Relaxed structures: amorphous Co69Fe18B13

A learned potential made each cell by melting and quenching, and DFT then relaxed it at 0 K.

A cell of the glass, with its volume free (13 B, 69 Co and 18 Fe atoms), relaxed in r2SCAN:
100
Lattice="10.143 0 0 0 10.143 0 0 0 10.143" pbc="T T T"
Fe 8.83 4.72 0.139
Fe 4.923 2.687 0.161
Co 3.336 6.415 0.229
Co 5.99 6.45 0.256
Co 9.567 0.94 0.745
Fe 6.987 0.471 0.94
Co 0.616 3.165 1.037
Co 6.414 4.337 1.02
Fe 4.77 8.602 1.009
Co 9.436 6.865 1.059
B 1.549 7.342 1.051
Co 0.761 9.158 1.24
Co 1.315 5.408 1.395
Co 8.425 2.763 1.468
Fe 7.27 7.985 1.51
Co 3.107 2.247 1.6
B 6.397 2.386 1.778
B 7.819 5.781 1.763
Co 2.891 10.008 1.863
B 4.742 6.705 1.95
Fe 3.71 4.839 2.091
Co 5.077 0.775 2.371
Co 1.031 1.198 2.445
Co 2.919 7.423 2.488
Co 8.899 9.517 2.613
Co 9.512 4.927 2.729
B 6.684 9.606 2.841
Co 6.17 5.718 2.915
Co 0.513 7.441 2.961
Co 4.943 3.151 3.075
Fe 1.748 3.46 3.071
Co 7.287 3.66 3.281
Co 9.56 2.53 3.397
Co 8.203 7.081 3.444
Co 5.631 8.014 3.366
Fe 7.207 1.358 3.575
Co 3.255 1.427 3.921
Co 1.897 5.697 3.891
Co 3.636 9.108 3.855
Fe 1.371 9.639 3.907
Co 4.211 6.22 4.276
Fe 9.276 0.621 4.745
B 6.386 6.773 4.744
Co 7.484 9.069 4.716
Co 5.493 10.122 4.73
Co 0.301 4.107 4.844
Co 3.097 3.881 4.94
Co 7.825 5.229 4.879
Co 9.717 8.478 4.861
Co 9.999 6.275 4.973
Co 1.244 1.793 5.118
Co 5.599 4.338 5.107
Fe 2.076 7.658 5.249
Co 8.309 2.923 5.448
Fe 4.998 2.089 5.453
Fe 4.514 8.001 5.9
Fe 3.172 0.116 6.084
Co 8.071 7.222 6.131
Co 7.193 0.979 6.336
B 2.893 2.385 6.271
Co 0.943 9.677 6.355
B 7.23 4.379 6.61
Co 3.693 5.753 6.571
B 5.245 0.26 6.72
B 4.222 3.674 6.658
Co 6.063 6.069 6.663
Co 1.415 5.711 6.751
Co 9.605 1.33 6.922
Fe 0.529 3.418 6.973
Co 9.102 5.22 7.019
Co 6.425 8.655 7.039
Fe 8.689 9.337 7.049
Co 0.068 7.513 7.138
Co 5.951 3.144 7.504
Co 1.677 1.497 7.649
Co 2.44 7.995 7.625
Co 8.346 3.086 7.837
Co 2.654 3.861 7.818
Co 3.998 1.755 7.924
Co 4.392 9.366 8.16
B 6.585 6.945 8.4
Co 4.579 7.129 8.434
B 2.674 0.039 8.487
Co 6.117 0.923 8.524
B 2.706 5.825 8.497
Co 7.088 4.995 8.653
Fe 0.533 9.671 8.749
Co 8.353 0.688 8.822
Co 8.596 6.959 8.825
Co 4.711 4.721 8.952
Co 0.651 4.774 9.013
Co 10.129 2.362 9.123
Co 0.956 7.068 9.315
Fe 6.575 8.802 9.397
Co 7.205 2.652 9.739
Co 2.655 8.723 9.956
Co 4.252 0.491 10.124
Co 1.827 1.118 10.117
Co 2.687 3.957 10.131
Co 8.869 8.922 10.126

A cell of the glass, with its volume free (13 B, 69 Co and 18 Fe atoms), relaxed in r2SCAN:
100
Lattice="10.1283 0 0 0 10.1283 0 0 0 10.1283" pbc="T T T"
B 6.248 4.633 0.015
Co 2.258 4.986 0.039
B 8.085 9.071 0.001
Co 1.85 9.354 0.091
Co 0.903 1.462 0.237
Fe 4.394 3.326 0.246
Fe 5.806 9.069 0.194
Co 7.296 0.758 0.431
Co 6.412 6.76 0.384
B 0.75 7.431 0.413
Co 8.244 5.22 0.623
Co 0.156 3.678 0.662
Co 3.387 1.283 0.95
B 8.854 2.018 0.896
Co 8.954 7.599 0.947
Co 4.464 5.482 1.09
Co 6.783 2.981 1.16
Co 9.403 10.043 1.349
Co 2.553 7.132 1.374
Co 3.771 9.23 1.628
Co 0.357 5.791 1.749
Co 5.528 0.809 2.034
Co 2.193 2.906 2.022
Co 7.124 8.867 2.127
Fe 1.548 0.31 2.264
Fe 6.508 5.096 2.311
Fe 4.889 7.307 2.365
Co 0.676 8.289 2.352
Co 10.054 2.13 2.51
Co 8.744 4.047 2.618
Co 2.868 5.06 2.637
Fe 4.789 3.021 2.725
Co 7.802 1.346 2.838
Co 8.251 6.609 2.824
B 8.923 8.585 2.891
Fe 3.534 0.909 3.461
Co 0.939 4.149 3.695
B 9.691 5.644 3.69
Co 5.216 9.176 3.697
Fe 1.597 6.639 3.779
Co 2.633 8.799 3.805
Co 4.833 5.196 3.922
Fe 9.762 0.103 3.999
Co 6.828 3.242 3.988
Co 1.343 1.751 4.231
Co 6.477 7.013 4.202
Co 3.066 3.261 4.326
Co 5.846 1.152 4.552
Fe 7.524 9.176 4.579
Co 9.649 7.832 4.739
Co 9.26 3.138 4.844
Co 7.924 5.209 4.834
Co 4.064 7.276 4.771
B 4.083 1.759 5.209
Co 8.033 1.24 5.423
Co 2.855 5.307 5.393
Co 0.291 5.595 5.538
Fe 4.955 3.592 5.686
Co 1.373 9.758 5.657
Co 3.947 9.798 5.682
B 0.192 1.315 5.865
Co 1.834 7.515 6.044
Co 1.177 3.416 6.096
Co 5.827 8.317 6.072
B 6.464 0.131 6.339
Co 2.521 1.565 6.433
Co 5.711 5.746 6.353
Fe 7.824 7.013 6.448
Co 7.249 3.507 6.474
Fe 9.154 9.614 6.65
Co 4.92 1.603 7.001
B 3.921 5.047 7.069
Co 9.267 2.333 7.212
Co 3.834 7.119 7.177
Co 9.204 4.751 7.277
Co 9.982 7.11 7.297
Co 1.743 5.337 7.54
B 0.912 8.776 7.456
Co 7.165 1.407 7.791
Co 2.783 9.291 7.819
Co 0.85 0.66 7.894
Co 3.254 3.484 8.05
Fe 5.063 9.583 7.954
Co 5.986 7.366 8.241
Co 7.416 9.265 8.239
Fe 5.755 3.378 8.341
Co 7.155 5.268 8.359
Fe 0.833 3.24 8.556
Co 2.979 1.34 8.8
Co 1.82 7.272 8.813
Co 4.666 5.431 8.878
Co 8.291 7.143 8.909
Co 9.054 0.887 9.111
Co 9.928 8.806 9.155
Fe 8.263 3.275 9.284
Co 0.013 5.68 9.365
Co 5.326 1.286 9.542
Fe 3.976 7.666 9.649
B 3.854 9.806 9.715
B 2.331 2.94 10.029

A cell of the glass, with its volume free (13 B, 69 Co and 18 Fe atoms), relaxed in r2SCAN:
100
Lattice="10.1366 0 0 0 10.1366 0 0 0 10.1366" pbc="T T T"
Co 0.984 5.131 0.023
Fe 1.197 7.899 0.149
Co 0.519 0.369 0.248
Co 6.501 0.495 0.425
Co 9.025 4.222 0.429
Co 3.912 8.047 0.538
Co 4.536 2.055 0.681
Co 6.894 3.247 0.753
B 8.449 7.543 0.964
Fe 0.855 2.885 1.053
Co 7.351 5.742 1.202
Co 4.749 6.042 1.32
Fe 6.298 8.207 1.301
Co 8.731 2.029 1.437
Co 2.972 4.08 1.612
Co 2.503 1.367 1.696
Co 2.389 6.542 1.718
Co 9.82 6.188 1.821
Co 9.971 8.744 1.87
Co 8.085 9.972 2.04
Co 2.234 9.113 2.169
Fe 4.514 10.081 2.202
Co 5.346 3.99 2.283
Fe 6.44 1.587 2.583
Co 0.317 0.953 2.833
B 0.961 7.386 2.87
Co 8.089 7.581 2.909
Co 4.309 7.728 2.875
Co 7.508 3.889 2.978
Fe 9.798 3.76 3.116
Co 4.147 2.37 3.196
B 8.464 5.641 3.296
Fe 6.234 6.182 3.319
Co 1.389 5.302 3.398
Co 3.794 5.367 3.477
Co 1.932 3.09 3.659
Co 6.189 8.881 3.746
Fe 2.4 0.752 4.028
Co 8.568 1.781 3.953
Co 0.773 8.979 4.106
Co 2.459 7.226 4.329
Co 9.878 6.699 4.404
Fe 8.556 9.465 4.372
Co 5.198 0.735 4.613
B 0.301 2.306 4.694
Co 3.827 9.095 4.714
Co 6.499 2.65 4.774
Co 5.426 4.637 5.003
Co 8.061 4.772 5.192
Co 4.983 7.026 5.168
Fe 7.587 7.227 5.285
Fe 3.996 2.833 5.52
Fe 0.296 4.503 5.483
Co 2.688 4.806 5.462
Co 0.143 0.529 5.778
B 10.004 8.246 5.796
Co 7.674 0.998 5.987
Co 3.075 0.855 6.167
Co 1.875 9.036 6.169
Co 6.171 9.097 6.186
Co 1.594 2.593 6.304
B 3.477 7.813 6.384
Co 9.265 2.632 6.536
Fe 1.458 6.768 6.461
Co 5.485 1.43 6.831
Co 6.297 5.757 6.802
Co 8.489 9.049 6.827
Co 7.088 3.427 6.935
Co 9.299 6.505 6.899
Co 3.78 5.94 7.157
B 3.04 3.713 7.265
B 5.086 7.597 7.284
Co 4.197 9.537 7.464
Co 4.943 3.995 7.693
Co 1.483 4.799 7.724
Co 7.262 7.477 7.886
Co 9.327 4.479 8.024
Fe 0.248 8.515 8.043
Co 1.687 0.324 8.109
Co 9.443 0.667 8.081
Co 7.083 0.349 8.232
Co 3.577 1.834 8.296
Co 2.686 7.933 8.335
Fe 0.688 2.61 8.61
B 0.922 6.548 8.555
Fe 6.011 2.421 8.933
Co 7.151 4.924 8.95
B 5.028 0.582 9.023
Co 8.331 2.542 8.981
Co 5.317 6.476 9.089
Co 5.664 8.767 9.145
Fe 2.825 3.649 9.432
Co 9.156 6.523 9.447
Co 3.048 5.988 9.59
Fe 8.445 8.948 9.635
B 2.134 1.635 9.827
B 7.208 7.131 9.829
Co 3.238 10.045 9.914
B 8.507 0.776 9.984
Co 4.972 4.308 10.05

A cell of the glass, with its volume free (13 B, 69 Co and 18 Fe atoms), relaxed in r2SCAN:
100
Lattice="10.1303 0 0 0 10.1303 0 0 0 10.1303" pbc="T T T"
Co 3.935 3.402 0.128
Fe 1.458 4.382 0.298
Fe 3.745 6.019 0.324
Co 7.056 3.511 0.518
Co 0.642 8.457 0.594
Co 4.449 0.779 0.769
B 6.553 1.347 0.852
Co 2.226 2.232 0.975
Co 7.89 5.787 1.057
Co 4.92 8.302 1.052
B 2.765 7.874 1.164
Co 9.969 2.456 1.327
Co 8.712 9.894 1.274
Co 5.648 5.302 1.442
Co 7.099 8.084 1.716
Co 1.68 6.129 1.772
Co 1.52 0.167 1.9
Fe 5.292 2.731 1.943
Co 9.679 4.701 1.951
Co 3.413 4.365 2.195
Co 7.817 1.925 2.287
Co 9.384 7.231 2.309
Co 3.652 9.416 2.54
Fe 6.164 0.125 2.562
B 0 9.093 2.612
Co 4.042 6.808 2.696
B 1.205 1.899 2.85
Co 7.324 4.068 2.917
Co 1.713 8.099 2.899
Co 3.321 1.773 3.04
Co 1.39 3.907 3.14
Co 9.744 0.748 3.301
Co 7.037 6.46 3.385
Co 5.264 4.704 3.688
Co 5.553 8.299 3.783
Co 8.188 9.054 3.786
B 7.741 1.005 4.043
Co 5.762 2 4.09
Fe 9.406 2.909 4.072
Co 0.646 6.343 4.067
Co 8.897 5.122 4.215
Co 2.808 5.76 4.336
B 8.807 7.211 4.31
Co 2.004 10.1 4.268
Co 4.483 0.076 4.586
Co 3.488 3.575 4.693
Co 1.419 2.035 4.859
Fe 3.113 8.108 4.936
Fe 0.328 8.605 4.903
B 3.441 1.678 5.107
Co 4.987 6.448 5.173
B 5.631 3.509 5.322
Co 0.972 4.346 5.489
Fe 6.649 10.049 5.51
Co 9.237 0.861 5.569
Co 6.996 5.003 5.646
Fe 7.12 7.472 5.628
Fe 7.474 2.501 5.688
Co 9.372 6.448 6.093
B 2.721 4.877 6.308
Co 1.569 6.729 6.281
B 0.365 2.531 6.431
Co 4.933 8.525 6.436
Co 3.149 0.353 6.517
Co 5.062 1.933 6.598
Fe 8.676 8.981 6.565
Co 9.065 4.104 6.68
Co 4.66 4.41 6.708
Co 2.572 2.809 6.838
Co 3.648 6.516 7.214
Co 0.903 0.535 7.256
Co 6.004 6.304 7.465
Co 2.481 8.625 7.489
Co 7.081 0.849 7.665
Co 9.043 2.013 7.736
Co 7.009 3.682 7.829
Fe 0.631 5.246 7.926
Fe 0.078 7.807 7.949
Co 6.852 8.531 7.918
Co 8.272 6.177 8.086
Fe 4.813 0.022 8.219
B 4.285 3.104 8.156
Co 2.843 4.635 8.458
Fe 0.884 2.816 8.665
Co 3.04 1.534 8.821
Fe 9.109 9.831 8.825
Fe 4.423 7.892 8.89
B 1.184 9.305 8.851
Co 5.239 4.795 9.051
Co 5.702 2.061 9.237
Fe 1.97 6.999 9.257
Co 9.048 4.082 9.38
B 7.168 5.093 9.391
Co 6.321 6.927 9.807
Co 0.743 0.837 9.869
Co 8.254 1.63 9.892
Co 8.454 7.913 9.92
Co 2.867 9.4 9.962
Co 6.574 9.706 9.952
Co 9.99 6.194 10.109
